Relaxed surfaces of MgTi3N4 (Cmmm)

Miller indices refer to the conventional cell with roughly a = 6.0 Å, b = 8.5 Å, c = 3.0 Å. A slab's termination, or an adsorbate's site, needn't be the most stable one. Unless it was free, the lattice is the bulk crystal's, which may come from another functional.

A (201) slab with F added as an adsorbate (FMg4N16Ti12), relaxed in RPBE with the first 16 atoms held:
33
Lattice="6.066 0 0 0.0045 6.066 0 0 0 21.2132" pbc="T T F"
Mg 1.482 1.481 6.063
N 3.064 3.061 6.124
N 6.031 3.061 6.136
N 3.065 6.029 6.136
N 6.009 6.004 6.057
Ti 4.52 1.529 6.289
Ti 1.532 4.519 6.289
Ti 4.583 4.579 6.276
N 4.531 4.528 8.22
Ti 2.981 0.056 8.339
N 1.527 1.526 8.302
N 4.546 1.518 8.256
Ti 0.058 2.981 8.339
Ti 3.021 3.019 8.28
N 1.521 4.545 8.256
Mg 6.067 6.062 8.294
Ti 4.479 1.543 10.391
N 3.032 3.023 10.417
Ti 1.602 4.531 10.394
Mg 4.549 4.573 10.435
N 0.038 0.031 10.491
N 3.036 0.025 10.475
Ti 1.559 1.525 10.45
N 0.021 3.035 10.454
Ti 0.006 3.063 12.409
Ti 0.014 6.059 12.44
N 1.467 1.506 12.54
N 4.603 1.497 12.548
N 1.478 4.577 12.544
N 4.635 4.597 12.632
Ti 3.082 0.014 12.732
Mg 3.056 3.058 12.7
F 3.015 0.046 14.568
